Relaxed structures: Pm-3m SrTl(110) on Ia-3 La2O3(110)

4 cells of SrTl(110) on 1 of La2O3(110), with [1-1-2] along [1-1-1]; the film is strained by −0.6% and −0.6% in the plane and +0.5% along its normal. The learned potential PET-MAD placed the film on the substrate, for up to three pairs of terminations. DFT then relaxed up to 6 Å on each side of the interface, with the rest of the substrate held and the rest of the film rigid, and the same atoms of each slab alone.

The interface (40 La, 60 O, 20 Sr and 20 Tl atoms), relaxed in r2SCAN+rVV10:
140
Lattice="9.8162 0 0 -3.2721 9.2548 0 0 0 46.08" pbc="T T F"
La 4.711 0.272 6.814
O 4.1 2.507 6.826
O 0.89 4.561 6.758
La 1.665 2.4 7.046
O 7.115 6.402 6.958
La 4.948 6.988 7.019
O 2.652 7.501 7.038
La -1.365 4.477 7.205
O -0.659 2.122 7.295
O 2.568 0.045 7.37
La 1.816 5.771 8.535
O 4.325 5.663 8.742
O 5.628 8.332 8.701
O 5.627 0.937 8.788
La -1.796 7.83 8.825
La 4.753 3.272 8.921
O 7.13 3.611 9.017
O -0.551 5.779 9.018
La 8.031 1.32 9.132
O 2.262 3.368 9.066
O -0.788 9.168 10.616
O 2.236 6.903 10.681
La 4.723 7.082 10.713
O -0.532 2.456 10.839
La 4.898 0.006 10.919
La -1.616 4.638 10.919
O 7.094 6.813 10.969
La 1.826 2.185 11.13
O 4.312 2.358 11.129
O 7.343 0.053 11.212
O 7.095 3.458 12.741
La -1.45 7.966 12.67
O -0.551 5.642 12.831
O 4.314 5.945 12.756
La 8.367 1.421 12.899
La 1.822 6.048 12.899
O 2.231 3.675 12.967
O 0.895 8.362 13.042
O 0.895 0.901 13.056
La 4.722 3.602 13.127
O 4.167 9.246 14.602
La 7.994 4.759 14.674
O -2.488 7.166 14.692
O 4.056 2.019 14.813
La 1.636 2.314 14.902
La 4.908 6.941 14.902
O -0.784 2.609 14.992
O 2.488 6.716 15.113
La 1.822 9.123 15.131
O 5.649 4.636 15.203
La 8.367 1.025 16.678
O 2.377 3.726 16.749
O 1.041 0.953 16.838
O -0.895 5.52 16.764
La 4.722 3.207 16.906
La -1.823 7.834 16.906
O 5.503 7.937 17.049
O 0.551 8.241 16.974
O 5.993 1.169 17.064
La 1.45 5.916 17.135
O 5.76 4.558 18.61
O 8.775 2.271 18.699
La 1.45 2.446 18.682
O 2.721 7.071 18.82
La 4.908 0 18.91
La -1.636 4.627 18.91
O 3.823 2.184 19
La 5.095 6.809 19.138
O -2.231 6.984 19.121
O 0.784 4.697 19.21
La 5.097 3.332 20.69
O 1.053 1.317 20.771
O 0.556 8.1 20.777
O 5.995 1.001 20.873
La 8.369 1.415 20.896
La 1.82 6.052 20.918
O 7.442 3.731 21.047
O 5.508 8.307 20.961
O 4.149 5.518 21.063
La -1.824 8.242 21.102
O 4.082 2.515 22.72
O 0.937 4.609 22.659
La 4.741 0.123 22.75
O 7.323 6.674 22.817
La 4.873 6.93 22.936
La 1.66 2.314 22.958
O 2.461 7.23 23.024
O 9.053 2.064 23.125
La -1.446 4.493 23.155
O -0.886 9.243 23.242
La 1.8 5.596 24.698
O 4.271 5.568 24.771
La -1.818 7.839 24.778
O 5.644 8.279 24.791
La 7.886 1.194 24.936
La 4.77 3.293 24.885
O 7.16 3.532 24.91
O 5.579 0.882 24.977
O -0.624 5.837 25.007
O 2.255 3.282 25.063
Sr 4.895 6.946 26.814
Sr -1.605 4.64 26.985
Sr 1.769 2.57 27.339
Sr 4.997 0.198 27.359
Tl -1.674 8.414 28.041
Tl 8.493 1.241 28.12
Tl 1.863 5.982 28.072
Tl 4.896 3.688 28.172
Tl 6.432 5.94 30.053
Tl 3.47 8.048 30.153
Tl 3.206 1.327 30.315
Tl 0.088 3.491 30.266
Sr 6.61 2.373 30.691
Sr -0.003 7.014 30.651
Sr 0.044 0.042 30.839
Sr 3.276 4.717 30.831
Sr 4.967 0.107 33.504
Tl 8.239 1.264 33.504
Sr 1.695 2.421 33.504
Tl 4.967 3.578 33.504
Sr -1.577 4.735 33.504
Tl 1.695 5.892 33.504
Sr 4.967 7.049 33.504
Tl -1.577 8.205 33.504
Sr 0.06 0.106 36.312
Sr 6.604 2.42 36.312
Sr 3.332 4.733 36.312
Sr 0.06 7.047 36.312
Tl 3.336 1.264 36.511
Tl 0.064 3.577 36.511
Tl 6.608 5.891 36.511
Tl 3.336 8.205 36.511
Tl 8.25 1.275 39.099
Tl 4.978 3.589 39.099
Tl 1.706 5.902 39.099
Tl -1.566 8.216 39.099
Sr 4.976 0.116 39.342
Sr 1.704 2.429 39.342
Sr -1.569 4.743 39.342
Sr 4.976 7.057 39.342

The strained slab of Pm-3m SrTl(110) alone (20 Sr and 20 Tl atoms), relaxed in r2SCAN+rVV10:
40
Lattice="9.8162 0 0 -3.2721 9.2548 0 0 0 25.6" pbc="T T F"
Sr 4.929 0.042 6.989
Sr 1.657 2.355 6.989
Sr -1.615 4.669 6.989
Sr 4.929 6.983 6.989
Tl 8.202 1.199 7.242
Tl 4.93 3.513 7.242
Tl 1.658 5.827 7.242
Tl -1.614 8.14 7.242
Tl 3.287 1.19 9.782
Tl 0.015 3.503 9.782
Tl 6.559 5.817 9.782
Tl 3.287 8.131 9.782
Sr 0.015 0.034 10.011
Sr 6.559 2.347 10.011
Sr 3.287 4.661 10.011
Sr 0.015 6.975 10.011
Sr 4.922 0.035 12.792
Tl 8.194 1.192 12.792
Sr 1.65 2.349 12.792
Tl 4.922 3.505 12.792
Sr -1.623 4.662 12.792
Tl 1.65 5.819 12.792
Sr 4.922 6.976 12.792
Tl -1.623 8.133 12.792
Sr 0.015 0.033 15.601
Sr 6.559 2.347 15.601
Sr 3.287 4.661 15.601
Sr 0.015 6.974 15.601
Tl 3.291 1.191 15.8
Tl 0.019 3.505 15.8
Tl 6.563 5.819 15.8
Tl 3.291 8.132 15.8
Tl 8.205 1.202 18.388
Tl 4.933 3.516 18.388
Tl 1.661 5.83 18.388
Tl -1.611 8.143 18.388
Sr 4.931 0.043 18.631
Sr 1.659 2.357 18.631
Sr -1.614 4.67 18.631
Sr 4.931 6.984 18.631

The interface (40 La, 60 O, 20 Sr and 20 Tl atoms), relaxed in r2SCAN+rVV10:
140
Lattice="9.8162 0 0 -3.2721 9.2548 0 0 0 46.08" pbc="T T F"
O 5.573 0.933 6.827
La 1.867 5.608 6.777
O 5.866 8.563 6.873
La 4.71 3.201 7.017
O 4.21 5.542 6.96
La -1.835 7.83 6.984
O -0.43 5.976 7.068
La 7.859 1.274 7.179
O 2.182 3.456 7.18
O 6.941 3.511 7.274
O -0.828 9.176 8.492
La 4.751 7.072 8.575
O 2.235 6.875 8.657
O -0.577 2.401 8.802
La -1.573 4.601 8.797
La 1.604 9.248 8.848
O 7.155 6.83 8.898
O 7.274 0.117 9.145
La 1.767 2.192 9.11
O 4.268 2.349 9.13
O 7.106 3.474 10.721
O 4.337 5.976 10.71
La -1.453 7.955 10.688
O -0.543 5.659 10.831
La 8.341 1.429 10.886
La 1.822 6.041 10.887
O 0.886 0.883 11.038
O 2.224 3.686 10.959
O 0.866 8.359 11.023
La 4.739 3.617 11.095
La 7.994 4.759 12.639
O 4.167 9.246 12.567
O -2.488 7.166 12.657
O 4.056 2.019 12.778
La 1.636 2.314 12.868
La 4.908 6.941 12.868
O -0.784 2.609 12.957
O 2.488 6.716 13.078
La 1.822 9.123 13.096
O 5.649 4.636 13.168
La 8.367 1.025 14.643
O 2.377 3.726 14.714
O -0.895 5.52 14.729
O 1.041 0.953 14.803
La 4.722 3.207 14.871
La -1.823 7.834 14.871
O 0.551 8.241 14.939
O 5.993 1.169 15.029
O 5.503 7.937 15.014
La 1.45 5.916 15.1
La 1.45 2.446 16.647
O 5.76 4.558 16.575
O 8.775 2.271 16.664
O 2.721 7.071 16.786
La 4.908 0 16.875
La -1.636 4.627 16.875
O 3.823 2.184 16.965
La 5.095 6.809 17.104
O -2.231 6.984 17.086
O 0.784 4.697 17.175
O 1.041 1.318 18.736
La 5.095 3.339 18.651
O 0.551 8.085 18.721
O 5.993 1.014 18.811
La 8.367 1.421 18.879
La 1.822 6.048 18.879
O 5.503 8.302 18.947
O 7.439 3.735 19.022
O 4.167 5.529 19.036
La -1.823 8.23 19.107
O 0.896 4.639 20.59
La 4.71 0.14 20.653
O 4.057 2.552 20.678
La 1.64 2.326 20.849
O 7.341 6.647 20.805
La 4.915 6.926 20.879
O 2.497 7.255 20.995
O 9.042 2.099 21.074
La -1.436 4.495 21.065
O 2.369 0.023 21.226
La 1.841 5.684 22.699
O 5.574 0.901 22.765
O 4.291 5.592 22.823
O 5.655 8.31 22.757
La 4.708 3.22 22.917
O 7.1 3.61 22.95
La -1.827 7.82 22.945
O 2.217 3.316 23.02
La 7.971 1.245 23.091
O -0.549 5.758 23.06
La -1.622 4.591 24.731
La 4.715 7.1 24.659
O -0.599 2.342 24.768
O 2.206 6.855 24.783
O -0.885 9.123 24.782
La 1.78 2.092 24.927
O 7.082 6.669 24.892
La 1.623 9.227 24.855
O 7.272 0.048 25.031
O 4.242 2.373 25.098
Sr -1.773 7.882 26.874
Sr 8.191 1.195 26.953
Sr 1.747 5.933 27.08
Sr 4.734 3.219 27.348
Tl -1.396 4.533 28.049
Tl 1.413 2.578 28.118
Tl 4.747 6.992 28.071
Tl 1.764 9.095 28.163
Tl -0.01 6.727 30.141
Tl 6.293 9.135 30.084
Tl 6.53 1.994 30.223
Tl 3.004 4.565 30.244
Sr 3.079 0.984 30.617
Sr 6.445 5.594 30.627
Sr -0.18 3.277 30.866
Sr 3.155 7.899 30.857
Sr 8.065 1.012 33.498
Tl 1.521 2.168 33.498
Sr 4.793 3.325 33.498
Tl 8.065 4.482 33.498
Sr 1.521 5.639 33.498
Tl 4.793 6.796 33.498
Sr -1.751 7.953 33.498
Tl 1.521 9.11 33.498
Sr 3.159 1.01 36.307
Sr -0.113 3.324 36.307
Sr 6.431 5.637 36.307
Sr 3.159 7.951 36.307
Tl 6.434 2.168 36.505
Tl 3.162 4.481 36.505
Tl -0.11 6.795 36.505
Tl 6.434 9.109 36.505
Tl 1.532 2.179 39.094
Tl 8.077 4.493 39.094
Tl 4.805 6.806 39.094
Tl 1.532 9.12 39.094
Sr 8.074 1.02 39.337
Sr 4.802 3.333 39.337
Sr 1.53 5.647 39.337
Sr -1.742 7.961 39.337
